Relaxed crystal structures

SrZrO3 (Pnma), relaxed in r2SCAN0:
{"group": "Pnma", "cell": {"a": 5.809, "b": 8.171, "c": 5.768}, "sites": [["Sr", "4c", 0.0294, 0.25, 0.4937], ["Zr", "4a", 0, 0, 0], ["O", "4c", 0.4822, 0.25, 0.5726], ["O", "8d", 0.2154, 0.5382, 0.7153]]}

Sr8Zr7WO24 (P-1), relaxed in r2SCAN0:
{"group": "P-1", "cell": {"a": 8.145, "b": 8.187, "c": 9.964, "alpha": 114.1, "beta": 114.05, "gamma": 90.19}, "sites": [["Sr", "2i", 0.1403, 0.1122, 0.7522], ["Sr", "2i", 0.1482, 0.6133, 0.7519], ["Sr", "2i", 0.3609, 0.8821, 0.2458], ["Sr", "2i", 0.3675, 0.392, 0.2465], ["Zr", "1a", 0, 0, 0], ["Zr", "1c", 0, 0.5, 0], ["Zr", "1d", 0.5, 0, 0], ["Zr", "2i", 0.2495, 0.7487, 0.4986], ["Zr", "2i", 0.2509, 0.2492, 0.4983], ["W", "1e", 0.5, 0.5, 0], ["O", "2i", 0.0077, 0.2296, 0.9587], ["O", "2i", 0.0157, 0.7309, 0.5339], ["O", "2i", 0.0964, 0.5779, 0.2483], ["O", "2i", 0.1755, 0.1532, 0.2507], ["O", "2i", 0.1954, 0.9821, 0.464], ["O", "2i", 0.2281, 0.948, 0.9578], ["O", "2i", 0.2719, 0.5419, 0.0325], ["O", "2i", 0.3045, 0.5187, 0.5378], ["O", "2i", 0.342, 0.3532, 0.7568], ["O", "2i", 0.4041, 0.9146, 0.7484], ["O", "2i", 0.478, 0.7644, 0.4569], ["O", "2i", 0.4855, 0.2649, 0.031]]}

Sr8Zr7RuO24 (P-1), relaxed in r2SCAN0:
{"group": "P-1", "cell": {"a": 8.146, "b": 8.157, "c": 9.941, "alpha": 114.14, "beta": 114.03, "gamma": 90.22}, "sites": [["Sr", "2i", 0.1174, 0.1414, 0.7534], ["Sr", "2i", 0.1233, 0.6365, 0.7575], ["Sr", "2i", 0.3881, 0.8501, 0.2459], ["Sr", "2i", 0.3942, 0.3686, 0.2428], ["Zr", "1a", 0, 0, 0], ["Zr", "1c", 0, 0.5, 0], ["Zr", "1d", 0.5, 0, 0], ["Zr", "2i", 0.249, 0.2514, 0.4961], ["Zr", "2i", 0.2516, 0.7507, 0.5009], ["Ru", "1e", 0.5, 0.5, 0], ["O", "2i", 0.0158, 0.805, 0.5331], ["O", "2i", 0.0479, 0.7715, 0.0421], ["O", "2i", 0.0848, 0.5962, 0.2502], ["O", "2i", 0.1564, 0.1762, 0.2512], ["O", "2i", 0.2276, 0.003, 0.9556], ["O", "2i", 0.2347, 0.5219, 0.5418], ["O", "2i", 0.2683, 0.4904, 0.0297], ["O", "2i", 0.2718, 0.9872, 0.4697], ["O", "2i", 0.3562, 0.3519, 0.7629], ["O", "2i", 0.4233, 0.9002, 0.7506], ["O", "2i", 0.4624, 0.7325, 0.972], ["O", "2i", 0.479, 0.6938, 0.4569]]}

Sr8BiZr7O24 (P-1), relaxed in r2SCAN0:
{"group": "P-1", "cell": {"a": 8.219, "b": 8.221, "c": 10.037, "alpha": 113.88, "beta": 113.95, "gamma": 90.52}, "sites": [["Sr", "2i", 0.1377, 0.6016, 0.7456], ["Sr", "2i", 0.1476, 0.1167, 0.75], ["Sr", "2i", 0.3592, 0.3939, 0.2543], ["Sr", "2i", 0.364, 0.8921, 0.2499], ["Bi", "1a", 0, 0, 0], ["Zr", "1c", 0, 0.5, 0], ["Zr", "1d", 0.5, 0, 0], ["Zr", "1e", 0.5, 0.5, 0], ["Zr", "2i", 0.2493, 0.7514, 0.5008], ["Zr", "2i", 0.2511, 0.2494, 0.5012], ["O", "2i", 0.0203, 0.7198, 0.9535], ["O", "2i", 0.0208, 0.2391, 0.5415], ["O", "2i", 0.0989, 0.072, 0.2585], ["O", "2i", 0.1694, 0.6552, 0.2508], ["O", "2i", 0.1994, 0.4812, 0.4637], ["O", "2i", 0.2327, 0.4426, 0.9653], ["O", "2i", 0.282, 0.0673, 0.0485], ["O", "2i", 0.3051, 0.021, 0.5435], ["O", "2i", 0.3244, 0.8497, 0.7501], ["O", "2i", 0.4014, 0.4183, 0.7506], ["O", "2i", 0.4791, 0.7677, 0.0364], ["O", "2i", 0.4823, 0.2657, 0.4637]]}

Sr8LaZr7O24 (P-1), relaxed in r2SCAN0:
{"group": "P-1", "cell": {"a": 8.249, "b": 8.265, "c": 10.099, "alpha": 113.76, "beta": 113.89, "gamma": 90.63}, "sites": [["Sr", "2i", 0.106, 0.1433, 0.7388], ["Sr", "2i", 0.1148, 0.6356, 0.7475], ["Sr", "2i", 0.3992, 0.8529, 0.2593], ["Sr", "2i", 0.4032, 0.3719, 0.2523], ["La", "1a", 0, 0, 0], ["Zr", "1c", 0, 0.5, 0], ["Zr", "1d", 0.5, 0, 0], ["Zr", "1e", 0.5, 0.5, 0], ["Zr", "2i", 0.2491, 0.2535, 0.4982], ["Zr", "2i", 0.2535, 0.7499, 0.5023], ["O", "2i", 0.0178, 0.8004, 0.5335], ["O", "2i", 0.0755, 0.7605, 0.0505], ["O", "2i", 0.0831, 0.597, 0.2518], ["O", "2i", 0.1659, 0.2073, 0.2694], ["O", "2i", 0.2365, 0.0181, 0.9413], ["O", "2i", 0.2423, 0.5282, 0.5496], ["O", "2i", 0.2653, 0.4707, 0.0309], ["O", "2i", 0.2646, 0.9854, 0.4668], ["O", "2i", 0.3518, 0.3381, 0.752], ["O", "2i", 0.4319, 0.8999, 0.7505], ["O", "2i", 0.4408, 0.7326, 0.9659], ["O", "2i", 0.4773, 0.6983, 0.4559]]}

Sr8CeZr7O24 (P-1), relaxed in r2SCAN0:
{"group": "P-1", "cell": {"a": 8.23, "b": 8.235, "c": 10.053, "alpha": 113.94, "beta": 113.89, "gamma": 90.52}, "sites": [["Sr", "2i", 0.1382, 0.599, 0.7449], ["Sr", "2i", 0.1491, 0.1178, 0.7489], ["Sr", "2i", 0.3623, 0.3964, 0.2555], ["Sr", "2i", 0.3668, 0.8901, 0.2516], ["Ce", "1a", 0, 0, 0], ["Zr", "1c", 0, 0.5, 0], ["Zr", "1d", 0.5, 0, 0], ["Zr", "1e", 0.5, 0.5, 0], ["Zr", "2i", 0.2492, 0.7512, 0.5011], ["Zr", "2i", 0.2501, 0.2479, 0.4998], ["O", "2i", 0.0209, 0.2404, 0.542], ["O", "2i", 0.0206, 0.718, 0.9518], ["O", "2i", 0.0991, 0.0692, 0.26], ["O", "2i", 0.1695, 0.6556, 0.2512], ["O", "2i", 0.2006, 0.481, 0.4641], ["O", "2i", 0.2334, 0.4418, 0.9664], ["O", "2i", 0.2837, 0.0692, 0.0505], ["O", "2i", 0.3046, 0.021, 0.5446], ["O", "2i", 0.3226, 0.8497, 0.75], ["O", "2i", 0.401, 0.4162, 0.7507], ["O", "2i", 0.478, 0.7674, 0.0358], ["O", "2i", 0.4822, 0.2645, 0.4636]]}

Sr8HfZr7O24 (P-1), relaxed in r2SCAN0:
{"group": "P-1", "cell": {"a": 8.18, "b": 8.181, "c": 9.996, "alpha": 113.98, "beta": 113.98, "gamma": 90.39}, "sites": [["Sr", "2i", 0.1074, 0.1361, 0.7504], ["Sr", "2i", 0.1134, 0.6429, 0.7501], ["Sr", "2i", 0.3859, 0.8577, 0.2495], ["Sr", "2i", 0.392, 0.3631, 0.2499], ["Hf", "1a", 0, 0, 0], ["Zr", "1c", 0, 0.5, 0], ["Zr", "1d", 0.5, 0, 0], ["Zr", "1e", 0.5, 0.5, 0], ["Zr", "2i", 0.25, 0.2498, 0.4999], ["Zr", "2i", 0.2498, 0.75, 0.4999], ["O", "2i", 0.0192, 0.8045, 0.5383], ["O", "2i", 0.0526, 0.7695, 0.0373], ["O", "2i", 0.0795, 0.5979, 0.2499], ["O", "2i", 0.1516, 0.1684, 0.249], ["O", "2i", 0.2307, 0.0153, 0.9628], ["O", "2i", 0.2334, 0.5186, 0.5376], ["O", "2i", 0.2662, 0.9807, 0.4615], ["O", "2i", 0.2692, 0.4851, 0.0387], ["O", "2i", 0.3474, 0.3294, 0.7499], ["O", "2i", 0.4196, 0.9027, 0.75], ["O", "2i", 0.4464, 0.7307, 0.9614], ["O", "2i", 0.481, 0.6956, 0.4622]]}

Sr8Zr7MoO24 (P-1), relaxed in r2SCAN0:
{"group": "P-1", "cell": {"a": 8.144, "b": 8.185, "c": 9.964, "alpha": 114.15, "beta": 113.98, "gamma": 90.25}, "sites": [["Sr", "2i", 0.1154, 0.636, 0.7544], ["Sr", "2i", 0.1214, 0.1463, 0.7538], ["Sr", "2i", 0.3884, 0.3606, 0.2473], ["Sr", "2i", 0.3965, 0.8613, 0.248], ["Zr", "1a", 0, 0, 0], ["Zr", "1c", 0, 0.5, 0], ["Zr", "1d", 0.5, 0, 0], ["Zr", "2i", 0.2471, 0.2486, 0.4979], ["Zr", "2i", 0.2493, 0.7497, 0.4987], ["Mo", "1e", 0.5, 0.5, 0], ["O", "2i", 0.021, 0.3076, 0.5429], ["O", "2i", 0.0492, 0.2709, 0.041], ["O", "2i", 0.0751, 0.0974, 0.2507], ["O", "2i", 0.1516, 0.6702, 0.2482], ["O", "2i", 0.2333, 0.019, 0.538], ["O", "2i", 0.2398, 0.5107, 0.9679], ["O", "2i", 0.269, 0.4817, 0.4641], ["O", "2i", 0.2702, 0.9903, 0.042], ["O", "2i", 0.3449, 0.833, 0.7486], ["O", "2i", 0.4146, 0.4035, 0.7573], ["O", "2i", 0.4542, 0.2331, 0.9675], ["O", "2i", 0.4818, 0.1968, 0.4664]]}

Sr8RhZr7O24 (P-1), relaxed in r2SCAN0:
{"group": "P-1", "cell": {"a": 8.117, "b": 8.163, "c": 9.941, "alpha": 114.13, "beta": 113.94, "gamma": 90.23}, "sites": [["Sr", "2i", 0.1044, 0.1316, 0.7566], ["Sr", "2i", 0.1103, 0.6493, 0.7541], ["Sr", "2i", 0.3762, 0.8644, 0.2433], ["Sr", "2i", 0.3807, 0.3588, 0.2465], ["Rh", "1a", 0, 0, 0], ["Zr", "1c", 0, 0.5, 0], ["Zr", "1d", 0.5, 0, 0], ["Zr", "1e", 0.5, 0.5, 0], ["Zr", "2i", 0.2487, 0.7492, 0.4998], ["Zr", "2i", 0.2509, 0.2487, 0.5035], ["O", "2i", 0.0216, 0.8081, 0.5441], ["O", "2i", 0.0365, 0.7661, 0.0264], ["O", "2i", 0.0772, 0.6021, 0.2502], ["O", "2i", 0.1451, 0.1487, 0.2398], ["O", "2i", 0.2266, 0.5133, 0.5307], ["O", "2i", 0.2277, 0.009, 0.9708], ["O", "2i", 0.2692, 0.9796, 0.4623], ["O", "2i", 0.2727, 0.4977, 0.0449], ["O", "2i", 0.3427, 0.3254, 0.7491], ["O", "2i", 0.4162, 0.9033, 0.7513], ["O", "2i", 0.4535, 0.7302, 0.9596], ["O", "2i", 0.4842, 0.6932, 0.4673]]}

Sr8Zr7VO24 (P-1), relaxed in r2SCAN0:
{"group": "P-1", "cell": {"a": 8.134, "b": 8.149, "c": 9.926, "alpha": 114.18, "beta": 114.13, "gamma": 90.11}, "sites": [["Sr", "2i", 0.1423, 0.6038, 0.754], ["Sr", "2i", 0.1532, 0.1299, 0.7598], ["Sr", "2i", 0.3667, 0.8733, 0.2386], ["Sr", "2i", 0.3676, 0.3888, 0.2455], ["Zr", "1a", 0, 0, 0], ["Zr", "1c", 0, 0.5, 0], ["Zr", "1d", 0.5, 0, 0], ["Zr", "2i", 0.2463, 0.2433, 0.4953], ["Zr", "2i", 0.2493, 0.7506, 0.5012], ["V", "1e", 0.5, 0.5, 0], ["O", "2i", 0.0024, 0.7288, 0.9568], ["O", "2i", 0.0236, 0.2395, 0.5457], ["O", "2i", 0.0936, 0.0741, 0.2515], ["O", "2i", 0.1642, 0.6549, 0.2503], ["O", "2i", 0.2, 0.4841, 0.4739], ["O", "2i", 0.2428, 0.466, 0.973], ["O", "2i", 0.2728, 0.0453, 0.0463], ["O", "2i", 0.3079, 0.0213, 0.5446], ["O", "2i", 0.3259, 0.8516, 0.7508], ["O", "2i", 0.4083, 0.4105, 0.7712], ["O", "2i", 0.4837, 0.2741, 0.4697], ["O", "2i", 0.4924, 0.7561, 0.0243]]}
